Relaxed structures from a DFT study of Mn on Mo's site at the 1/2⟨111⟩ screw dislocation in Mo (Im-3m)

They can include metastable forms and reference structures, such as a clean host or a free molecule. Learned potentials proposed many of the starting structures, and made any amorphous part.

The defect in the dipole's cell (MnMo692, net moment 2 μB), relaxed in PBEsol with the first 510 atoms held:
693
Lattice="26.8772 -24.396 1.3538 26.8772 24.396 -1.3538 0 0 8.1315" pbc="T T T"
Mo 27.551 21.079 -1.038
Mo 37.763 12.198 -0.619
Mo 14.741 12.197 -0.55
Mo 18.612 9.994 -0.378
Mo 18.611 14.401 -0.379
Mo 33.944 14.419 -0.445
Mo 18.619 5.584 -0.28
Mo 22.465 7.778 -0.258
Mo 30.125 7.75 -0.296
Mo 26.304 9.98 -0.275
Mo 22.466 12.197 -0.3
Mo 30.128 12.197 -0.337
Mo 26.304 14.414 -0.275
Mo 22.464 16.616 -0.258
Mo 30.125 16.645 -0.294
Mo 26.291 5.543 -0.197
Mo 26.291 18.851 -0.195
Mo 30.104 21.093 -0.162
Mo 18.591 1.157 -0.052
Mo 9.552 3.385 -0.087
Mo 22.445 3.35 -0.132
Mo 26.25 1.105 -0.048
Mo 26.25 23.29 -0.046
Mo 9.573 7.785 0.066
Mo 18.54 -3.298 0.217
Mo 14.756 -1.093 0.219
Mo 13.46 5.582 0.335
Mo 13.452 9.99 0.295
Mo 36.489 14.414 0.348
Mo 4.481 -1.073 0.375
Mo 50.574 -1.123 0.409
Mo 14.707 -5.544 0.492
Mo 8.275 1.167 0.533
Mo 17.328 7.789 0.514
Mo 17.321 12.197 0.467
Mo 32.672 12.197 0.495
Mo 32.671 16.646 0.538
Mo 37.745 -9.991 0.606
Mo 4.43 3.369 0.609
Mo 21.183 9.991 0.593
Mo 28.854 9.975 0.601
Mo 25.027 12.197 0.622
Mo 21.183 14.403 0.593
Mo 28.854 14.42 0.602
Mo 10.887 -7.77 0.749
Mo 13.476 1.164 0.683
Mo 17.332 3.379 0.684
Mo 28.844 5.531 0.683
Mo 21.181 5.573 0.682
Mo 25.023 7.767 0.661
Mo 25.022 16.627 0.661
Mo 21.18 18.821 0.681
Mo 28.843 18.864 0.685
Mo 10.882 -3.336 0.824
Mo 24.998 3.333 0.777
Mo 8.274 5.585 0.841
Mo 24.997 21.062 0.779
Mo 24.946 -1.106 0.948
Mo 21.143 1.14 0.86
Mo 7.066 -5.528 0.996
Mo 28.752 -3.35 1.032
Mo 17.288 -1.068 1.019
Mo 24.905 -18.852 1.096
Mo 24.905 -5.544 1.097
Mo 21.092 -3.304 1.065
Mo 12.16 3.405 1.129
Mo 12.16 7.783 1.13
Mo 32.578 -18.811 1.182
Mo 21.071 -16.646 1.194
Mo 28.732 -16.617 1.158
Mo 24.893 -14.415 1.175
Mo 21.069 -12.198 1.237
Mo 28.731 -12.198 1.2
Mo 24.893 -9.98 1.175
Mo 21.071 -7.75 1.196
Mo 28.732 -7.779 1.159
Mo 49.321 -3.351 1.222
Mo 7.031 -1.067 1.238
Mo 32.585 -14.402 1.279
Mo 17.252 -9.977 1.346
Mo 32.585 -9.994 1.279
Mo 17.254 -5.528 1.26
Mo 16.033 9.992 1.327
Mo 35.216 12.198 1.302
Mo 16.033 14.403 1.326
Mo 35.217 16.638 1.335
Mo 36.455 -12.198 1.45
Mo 13.438 -3.337 1.432
Mo 3.176 1.141 1.397
Mo 16.046 5.584 1.418
Mo 31.4 9.973 1.448
Mo 31.4 14.422 1.449
Mo 13.434 -12.198 1.52
Mo 13.433 -7.771 1.506
Mo 19.9 7.787 1.502
Mo 23.747 9.985 1.53
Mo 19.897 12.197 1.456
Mo 27.58 12.197 1.513
Mo 23.747 14.409 1.53
Mo 19.899 16.607 1.502
Mo 31.394 18.871 1.538
Mo 40.328 -9.991 1.648
Mo 10.846 1.166 1.581
Mo 6.988 3.379 1.576
Mo 19.891 3.368 1.649
Mo 23.737 5.558 1.61
Mo 27.576 7.757 1.552
Mo 27.576 16.637 1.553
Mo 23.736 18.836 1.611
Mo 16.045 1.166 1.726
Mo 27.551 3.316 1.671
Mo 27.551 21.079 1.672
Mo 27.5 -23.273 1.845
Mo 9.613 -5.544 1.763
Mo 27.5 -1.123 1.845
Mo 23.697 1.122 1.766
Mo 23.645 -21.079 1.938
Mo 23.645 -3.317 1.94
Mo 19.838 -1.074 1.882
Mo 10.861 5.582 1.923
Mo 27.46 -18.837 2
Mo 27.46 -5.559 2.001
Mo 5.78 -3.297 2.04
Mo 9.564 -1.092 2.039
Mo 23.621 -16.638 2.058
Mo 31.297 -16.608 2.109
Mo 27.449 -14.409 2.081
Mo 23.616 -12.198 2.098
Mo 27.449 -9.986 2.081
Mo 23.62 -7.758 2.059
Mo 31.297 -7.788 2.109
Mo 19.802 -5.525 2.075
Mo 15.989 -3.308 2.129
Mo 37.763 12.198 2.091
Mo 19.796 -14.423 2.162
Mo 31.3 -12.198 2.155
Mo 19.796 -9.974 2.163
Mo 1.927 -1.089 2.201
Mo 14.747 7.785 2.193
Mo 14.741 12.197 2.161
Mo 35.164 -14.403 2.285
Mo 15.981 -12.198 2.309
Mo 35.163 -9.993 2.284
Mo 15.98 -7.759 2.277
Mo 51.823 1.105 2.303
Mo 5.729 1.157 2.31
Mo 14.768 3.384 2.347
Mo 18.612 9.994 2.332
Mo 18.611 14.401 2.332
Mo 33.944 14.419 2.266
Mo 18.619 5.584 2.431
Mo 30.125 7.75 2.415
Mo 26.304 9.98 2.436
Mo 22.466 12.197 2.411
Mo 30.128 12.197 2.373
Mo 26.304 14.414 2.436
Mo 30.125 16.645 2.417
Mo 39.037 -12.198 2.483
Mo 12.16 -9.986 2.483
Mo 12.16 -5.555 2.483
Mo 12.159 -1.109 2.486
Mo 26.291 5.543 2.514
Mo 22.465 7.778 2.452
Mo 22.464 16.616 2.452
Mo 26.291 18.851 2.515
Mo 30.104 21.093 2.549
Mo 9.552 3.385 2.624
Mo 22.445 3.35 2.579
Mo 26.25 1.105 2.663
Mo 18.591 1.157 2.659
Mo 26.25 23.29 2.665
Mo 26.199 -21.062 2.832
Mo 8.331 -3.307 2.838
Mo 26.198 -3.333 2.834
Mo 22.392 -1.089 2.766
Mo 9.573 7.785 2.777
Mo 22.353 -18.865 2.926
Mo 30.016 -18.822 2.929
Mo 26.174 -16.628 2.949
Mo 26.174 -7.768 2.95
Mo 30.016 -5.574 2.929
Mo 22.352 -5.531 2.928
Mo 18.54 -3.298 2.928
Mo 14.756 -1.093 2.93
Mo 22.342 -14.42 3.009
Mo 30.013 -14.404 3.018
Mo 26.17 -12.198 2.989
Mo 22.342 -9.975 3.01
Mo 30.013 -9.992 3.018
Mo 13.46 5.582 3.046
Mo 13.452 9.99 3.005
Mo 33.869 -16.606 3.099
Mo 18.525 -12.198 3.116
Mo 33.875 -12.198 3.144
Mo 18.525 -7.75 3.074
Mo 4.481 -1.073 3.086
Mo 50.574 -1.123 3.12
Mo 36.489 14.414 3.059
Mo 14.707 -5.544 3.203
Mo 8.275 1.167 3.243
Mo 17.328 7.789 3.224
Mo 17.321 12.197 3.178
Mo 32.672 12.197 3.205
Mo 32.671 16.646 3.249
Mo 37.745 -14.406 3.317
Mo 14.708 -9.982 3.263
Mo 37.745 -9.991 3.316
Mo 4.43 3.369 3.32
Mo 21.183 9.991 3.303
Mo 28.854 9.975 3.312
Mo 25.027 12.197 3.332
Mo 21.183 14.403 3.303
Mo 28.854 14.42 3.313
Mo 13.476 1.164 3.394
Mo 17.332 3.379 3.394
Mo 28.844 5.531 3.393
Mo 21.181 5.573 3.393
Mo 25.023 7.767 3.371
Mo 25.022 16.627 3.372
Mo 21.18 18.821 3.392
Mo 28.844 18.864 3.396
Mo 10.887 -7.77 3.459
Mo 10.882 -3.336 3.535
Mo 24.998 3.333 3.488
Mo 24.997 21.062 3.489
Mo 21.143 1.14 3.571
Mo 8.274 5.585 3.552
Mo 28.753 -21.045 3.743
Mo 7.066 -5.528 3.707
Mo 28.752 -3.35 3.743
Mo 17.288 -1.068 3.73
Mo 24.946 -1.106 3.658
Mo 24.905 -18.852 3.806
Mo 24.905 -5.544 3.808
Mo 21.092 -3.304 3.775
Mo 12.16 3.405 3.839
Mo 12.16 7.783 3.84
Mo 32.578 -18.811 3.893
Mo 21.071 -16.646 3.905
Mo 28.732 -16.617 3.869
Mo 24.893 -14.415 3.885
Mo 21.069 -12.198 3.948
Mo 28.731 -12.198 3.911
Mo 24.893 -9.98 3.886
Mo 21.071 -7.75 3.906
Mo 28.732 -7.779 3.869
Mo 49.321 -3.351 3.932
Mo 7.031 -1.067 3.949
Mo 32.585 -14.402 3.989
Mo 32.585 -9.994 3.989
Mo 17.254 -5.528 3.97
Mo 16.033 9.992 4.037
Mo 35.216 12.198 4.013
Mo 16.033 14.403 4.036
Mo 35.217 16.638 4.045
Mo 17.253 -9.977 4.056
Mo 13.438 -3.337 4.143
Mo 3.176 1.141 4.108
Mo 16.046 5.584 4.129
Mo 13.434 -12.198 4.23
Mo 36.455 -12.198 4.161
Mo 13.433 -7.771 4.217
Mo 19.9 7.787 4.213
Mo 23.747 9.985 4.24
Mo 31.4 9.973 4.158
Mo 19.897 12.197 4.166
Mo 27.58 12.197 4.223
Mo 23.747 14.409 4.24
Mo 31.4 14.422 4.159
Mo 19.899 16.607 4.212
Mo 31.394 18.871 4.248
Mo 10.846 1.166 4.292
Mo 6.988 3.379 4.286
Mo 23.737 5.558 4.321
Mo 27.576 7.757 4.262
Mo 27.576 16.637 4.264
Mo 23.736 18.836 4.321
Mo 40.328 -9.991 4.359
Mo 16.045 1.166 4.437
Mo 27.551 3.316 4.381
Mo 19.891 3.368 4.359
Mo 27.551 21.079 4.383
Mo 9.613 -5.544 4.473
Mo 23.697 1.122 4.476
Mo 27.5 -23.273 4.556
Mo 23.645 -21.079 4.649
Mo 19.838 -1.074 4.593
Mo 27.5 -1.123 4.556
Mo 10.861 5.582 4.634
Mo 27.46 -18.837 4.71
Mo 27.46 -5.559 4.711
Mo 23.645 -3.317 4.651
Mo 9.564 -1.092 4.749
Mo 23.621 -16.638 4.768
Mo 31.297 -16.608 4.82
Mo 27.449 -14.409 4.792
Mo 23.616 -12.198 4.809
Mo 27.449 -9.986 4.792
Mo 23.62 -7.758 4.77
Mo 31.297 -7.788 4.819
Mo 19.802 -5.525 4.785
Mo 5.78 -3.298 4.751
Mo 15.989 -3.308 4.839
Mo 37.763 12.198 4.802
Mo 19.796 -14.423 4.873
Mo 31.3 -12.198 4.865
Mo 19.796 -9.974 4.874
Mo 1.927 -1.089 4.911
Mo 14.747 7.785 4.903
Mo 14.741 12.197 4.871
Mo 35.164 -14.403 4.996
Mo 15.981 -12.198 5.019
Mo 35.163 -9.993 4.995
Mo 15.98 -7.759 4.987
Mo 51.823 1.105 5.013
Mo 5.729 1.157 5.021
Mo 18.612 9.994 5.043
Mo 18.611 14.401 5.042
Mo 33.944 14.419 4.976
Mo 14.768 3.384 5.058
Mo 18.619 5.584 5.141
Mo 30.125 7.75 5.125
Mo 26.304 9.98 5.146
Mo 22.466 12.197 5.121
Mo 30.128 12.197 5.084
Mo 26.304 14.414 5.146
Mo 30.125 16.645 5.127
Mo 39.037 -12.198 5.193
Mo 12.16 -9.986 5.193
Mo 12.16 -5.555 5.193
Mo 12.159 -1.109 5.196
Mo 26.291 5.543 5.224
Mo 22.465 7.778 5.163
Mo 22.464 16.616 5.163
Mo 26.291 18.851 5.226
Mo 9.552 3.385 5.334
Mo 22.445 3.35 5.289
Mo 30.104 21.093 5.259
Mo 26.25 1.105 5.373
Mo 18.591 1.157 5.369
Mo 26.25 23.29 5.375
Mo 26.199 -21.062 5.543
Mo 8.331 -3.307 5.549
Mo 26.198 -3.333 5.544
Mo 22.392 -1.089 5.476
Mo 9.573 7.785 5.487
Mo 22.353 -18.865 5.636
Mo 30.016 -18.822 5.64
Mo 30.016 -5.574 5.639
Mo 22.352 -5.531 5.639
Mo 18.54 -3.298 5.638
Mo 14.756 -1.093 5.64
Mo 26.174 -16.628 5.66
Mo 22.342 -14.42 5.719
Mo 30.013 -14.404 5.729
Mo 26.17 -12.198 5.7
Mo 22.342 -9.975 5.72
Mo 30.013 -9.992 5.729
Mo 26.174 -7.768 5.661
Mo 13.452 9.99 5.716
Mo 33.869 -16.606 5.809
Mo 18.525 -12.198 5.827
Mo 18.525 -7.75 5.785
Mo 4.481 -1.073 5.796
Mo 50.574 -1.123 5.83
Mo 13.46 5.582 5.756
Mo 36.489 14.414 5.769
Mo 33.875 -12.198 5.854
Mo 14.707 -5.544 5.913
Mo 17.328 7.789 5.935
Mo 17.321 12.197 5.888
Mo 32.672 12.197 5.916
Mo 37.745 -14.406 6.027
Mo 14.708 -9.982 5.973
Mo 37.745 -9.991 6.027
Mo 8.275 1.167 5.954
Mo 4.43 3.369 6.03
Mo 21.183 9.991 6.014
Mo 28.854 9.975 6.022
Mo 25.027 12.197 6.043
Mo 21.183 14.403 6.014
Mo 28.854 14.42 6.024
Mo 32.671 16.646 5.96
Mo 13.476 1.164 6.105
Mo 17.332 3.379 6.105
Mo 28.844 5.531 6.104
Mo 21.181 5.573 6.103
Mo 25.023 7.767 6.082
Mo 25.022 16.627 6.083
Mo 21.18 18.821 6.103
Mo 28.844 18.864 6.107
Mo 10.887 -7.77 6.17
Mo 10.882 -3.336 6.245
Mo 24.998 3.333 6.198
Mo 24.997 21.062 6.2
Mo 21.143 1.14 6.281
Mo 8.274 5.585 6.262
Mo 7.066 -5.528 6.417
Mo 17.288 -1.068 6.44
Mo 24.946 -1.106 6.369
Mo 28.753 -21.045 6.454
Mo 24.905 -18.852 6.517
Mo 24.905 -5.544 6.518
Mo 28.752 -3.35 6.453
Mo 21.092 -3.304 6.486
Mo 32.578 -18.811 6.603
Mo 21.071 -16.646 6.615
Mo 28.732 -16.617 6.579
Mo 24.893 -14.415 6.596
Mo 28.731 -12.198 6.621
Mo 24.893 -9.98 6.596
Mo 21.071 -7.75 6.617
Mo 28.732 -7.779 6.58
Mo 49.321 -3.351 6.643
Mo 12.16 3.405 6.55
Mo 12.16 7.783 6.551
Mo 32.585 -14.402 6.7
Mo 21.069 -12.198 6.658
Mo 32.585 -9.994 6.7
Mo 17.254 -5.528 6.681
Mo 7.031 -1.067 6.659
Mo 16.033 9.992 6.748
Mo 35.216 12.198 6.724
Mo 16.033 14.403 6.747
Mo 17.253 -9.977 6.767
Mo 3.176 1.141 6.819
Mo 16.046 5.584 6.839
Mo 35.217 16.638 6.756
Mo 13.434 -12.198 6.941
Mo 36.455 -12.198 6.871
Mo 13.433 -7.771 6.927
Mo 13.438 -3.337 6.854
Mo 19.9 7.787 6.924
Mo 31.4 9.973 6.869
Mo 19.897 12.197 6.877
Mo 27.58 12.197 6.934
Mo 31.4 14.422 6.87
Mo 19.899 16.607 6.923
Mo 10.846 1.166 7.003
Mo 6.988 3.379 6.997
Mo 23.737 5.558 7.032
Mo 27.576 7.757 6.973
Mo 23.747 9.985 6.951
Mo 23.747 14.409 6.951
Mo 27.576 16.637 6.974
Mo 23.736 18.836 7.032
Mo 31.394 18.871 6.959
Mo 40.328 -9.991 7.069
Mo 16.045 1.166 7.148
Mo 27.551 3.316 7.092
Mo 19.891 3.368 7.07
Mo 9.613 -5.544 7.184
Mo 23.697 1.122 7.187
Mo 27.5 -23.273 7.266
Mo 19.838 -1.074 7.304
Mo 27.5 -1.123 7.266
Mo 10.861 5.582 7.345
Mo 23.645 -21.079 7.359
Mo 27.46 -18.837 7.421
Mo 27.46 -5.559 7.421
Mo 23.645 -3.317 7.361
Mo 23.621 -16.638 7.479
Mo 31.297 -16.608 7.53
Mo 27.449 -14.409 7.502
Mo 23.616 -12.198 7.519
Mo 27.449 -9.986 7.502
Mo 23.62 -7.758 7.48
Mo 31.297 -7.788 7.529
Mo 19.802 -5.525 7.496
Mo 5.78 -3.297 7.462
Mo 15.989 -3.308 7.55
Mo 9.564 -1.092 7.46
Mo 19.796 -14.423 7.583
Mo 31.3 -12.198 7.575
Mo 19.796 -9.974 7.584
Mo 1.927 -1.089 7.622
Mo 14.747 7.785 7.614
Mo 35.164 -14.403 7.705
Mo 15.981 -12.198 7.729
Mo 35.163 -9.993 7.705
Mo 15.98 -7.759 7.698
Mo 51.823 1.105 7.724
Mo 5.729 1.157 7.732
Mo 14.768 3.384 7.769
Mo 39.037 -12.198 7.903
Mo 12.16 -9.986 7.904
Mo 12.16 -5.555 7.904
Mo 12.159 -1.109 7.907
Mo 22.392 -1.089 8.187
Mo 26.199 -21.062 8.253
Mo 22.353 -18.865 8.346
Mo 30.016 -5.574 8.349
Mo 22.352 -5.531 8.349
Mo 8.33 -3.307 8.26
Mo 26.198 -3.333 8.254
Mo 30.016 -18.822 8.35
Mo 26.174 -16.628 8.37
Mo 22.342 -14.42 8.429
Mo 30.013 -14.404 8.439
Mo 26.17 -12.198 8.41
Mo 22.342 -9.975 8.43
Mo 30.013 -9.992 8.439
Mo 26.174 -7.768 8.371
Mo 33.869 -16.606 8.519
Mo 18.525 -12.198 8.537
Mo 18.525 -7.75 8.495
Mo 33.875 -12.198 8.564
Mo 37.745 -14.406 8.737
Mo 14.708 -9.982 8.684
Mo 28.753 -21.045 9.164
Mo 33.946 9.974 -0.443
Mo 30.105 3.303 -0.161
Mo 44.127 5.523 -0.103
Mo 40.311 3.303 0.064
Mo 40.309 7.762 0.15
Mo 33.869 -3.376 0.222
Mo 37.748 -1.105 0.221
Mo 46.765 -3.369 0.289
Mo 42.918 -1.161 0.359
Mo 36.496 5.53 0.417
Mo 36.491 9.979 0.35
Mo 46.714 1.072 0.52
Mo 32.674 7.748 0.54
Mo 37.739 -5.573 0.568
Mo 36.475 1.09 0.719
Mo 32.659 3.295 0.691
Mo 46.678 5.523 0.715
Mo 41.622 -7.782 0.833
Mo 28.805 1.088 0.847
Mo 42.864 3.299 0.755
Mo 42.854 7.753 0.918
Mo 41.635 -3.367 0.985
Mo 32.609 -1.157 0.959
Mo 45.493 -5.584 1.07
Mn 39.035 1.138 1.128
Mo 39.037 5.544 1.128
Mo 39.037 9.982 1.128
Mo 32.58 -5.583 1.182
Mo 17.251 -14.422 1.343
Mo 36.438 -3.367 1.266
Mo 45.465 -1.158 1.294
Mo 35.22 7.754 1.339
Mo 36.452 -7.782 1.42
Mo 49.269 1.088 1.408
Mo 41.597 1.088 1.531
Mo 35.209 3.3 1.499
Mo 31.396 5.523 1.539
Mo 45.415 3.294 1.562
Mo 40.334 -5.574 1.685
Mo 31.359 1.073 1.734
Mo 41.578 5.53 1.839
Mo 44.203 -7.789 1.864
Mo 35.156 -1.161 1.893
Mo 41.584 9.978 1.907
Mo 31.308 -3.368 1.964
Mo 44.205 -3.376 2.03
Mo 40.325 -1.106 2.028
Mo 37.765 7.763 2.107
Mo 35.155 -5.58 2.196
Mo 48.02 -1.142 2.211
Mo 37.762 3.304 2.191
Mo 33.946 9.975 2.267
Mo 44.158 1.066 2.357
Mo 47.968 3.302 2.416
Mo 33.946 5.523 2.358
Mo 39.037 -7.779 2.481
Mo 39.04 -3.388 2.485
Mo 30.105 3.303 2.549
Mo 33.907 1.066 2.604
Mo 44.127 5.524 2.607
Mo 42.918 -5.58 2.765
Mo 30.055 -1.141 2.754
Mo 40.302 3.306 2.759
Mo 33.868 -3.377 2.93
Mo 37.72 -1.14 2.919
Mo 40.309 7.762 2.86
Mo 46.765 -3.369 2.999
Mo 18.523 -16.649 3.069
Mo 33.871 -7.788 3.099
Mo 42.909 -1.161 3.061
Mo 36.491 5.538 3.127
Mo 36.49 9.979 3.061
Mo 46.714 1.072 3.229
Mo 37.739 -5.574 3.276
Mo 32.674 7.748 3.25
Mo 36.425 1.088 3.432
Mo 32.656 3.295 3.403
Mo 46.678 5.523 3.425
Mo 41.623 -7.783 3.543
Mo 42.862 3.3 3.465
Mo 28.805 1.088 3.558
Mo 42.853 7.753 3.628
Mo 41.637 -3.374 3.686
Mo 32.607 -1.157 3.669
Mo 45.492 -5.584 3.78
Mo 39.037 1.102 3.804
Mo 39.033 5.539 3.837
Mo 39.037 9.983 3.839
Mo 32.581 -5.583 3.893
Mo 36.432 -3.378 3.978
Mo 45.465 -1.158 4.003
Mo 35.22 7.753 4.05
Mo 17.251 -14.422 4.054
Mo 36.451 -7.783 4.13
Mo 49.269 1.088 4.118
Mo 41.627 1.083 4.247
Mo 35.207 3.303 4.21
Mo 45.414 3.295 4.271
Mo 31.396 5.524 4.25
Mo 40.335 -5.579 4.397
Mo 31.359 1.073 4.445
Mo 41.577 5.53 4.547
Mo 44.203 -7.789 4.575
Mo 35.152 -1.169 4.609
Mo 41.584 9.978 4.617
Mo 31.309 -3.368 4.675
Mo 44.203 -3.377 4.739
Mo 40.351 -1.156 4.752
Mo 37.765 7.763 4.819
Mo 35.154 -5.581 4.908
Mo 48.02 -1.142 4.921
Mo 37.761 3.321 4.904
Mo 33.946 9.975 4.978
Mo 44.166 1.063 5.065
Mo 47.969 3.303 5.126
Mo 33.946 5.524 5.07
Mo 39.037 -7.781 5.192
Mo 39.037 -3.4 5.193
Mo 33.908 1.064 5.32
Mo 30.105 3.303 5.26
Mo 44.128 5.524 5.317
Mo 42.919 -5.582 5.476
Mo 30.054 -1.141 5.464
Mo 40.314 3.32 5.482
Mo 33.87 -3.377 5.644
Mo 37.722 -1.155 5.629
Mo 40.309 7.762 5.57
Mo 46.765 -3.369 5.709
Mo 18.523 -16.649 5.78
Mo 33.871 -7.788 5.809
Mo 42.923 -1.171 5.775
Mo 36.496 5.53 5.84
Mo 36.491 9.979 5.771
Mo 46.715 1.072 5.94
Mo 37.738 -5.579 5.987
Mo 32.674 7.748 5.961
Mo 36.448 1.085 6.136
Mo 32.66 3.295 6.114
Mo 46.679 5.523 6.136
Mo 42.867 3.302 6.176
Mo 41.623 -7.783 6.254
Mo 28.805 1.088 6.268
Mo 42.854 7.753 6.339
Mo 41.642 -3.379 6.404
Mo 32.609 -1.157 6.382
Mo 45.493 -5.584 6.491
Mo 39.038 9.983 6.55
Mo 32.581 -5.583 6.603
Mo 39.038 1.101 6.582
Mo 39.04 5.539 6.551
Mo 36.437 -3.373 6.696
Mo 45.467 -1.158 6.715
Mo 17.251 -14.422 6.764
Mo 36.451 -7.783 6.841
Mo 49.269 1.088 6.829
Mo 35.22 7.753 6.76
Mo 35.212 3.301 6.921
Mo 41.65 1.086 6.95
Mo 45.417 3.295 6.982
Mo 31.396 5.524 6.961
Mo 40.334 -5.574 7.109
Mo 31.36 1.073 7.156
Mo 44.203 -7.789 7.285
Mo 35.165 -1.16 7.322
Mo 41.582 5.537 7.26
Mo 41.584 9.979 7.328
Mo 31.308 -3.368 7.386
Mo 44.205 -3.377 7.454
Mo 40.352 -1.141 7.461
Mo 37.765 7.763 7.528
Mo 35.155 -5.579 7.618
Mo 48.02 -1.142 7.632
Mo 37.772 3.307 7.628
Mo 44.167 1.065 7.781
Mo 47.969 3.302 7.837
Mo 33.947 5.524 7.78
Mo 39.037 -7.779 7.902
Mo 39.034 -3.388 7.9
Mo 33.916 1.066 8.028
Mo 42.919 -5.581 8.188
Mo 30.055 -1.141 8.174
Mo 18.523 -16.648 8.49
Mo 33.871 -7.788 8.52
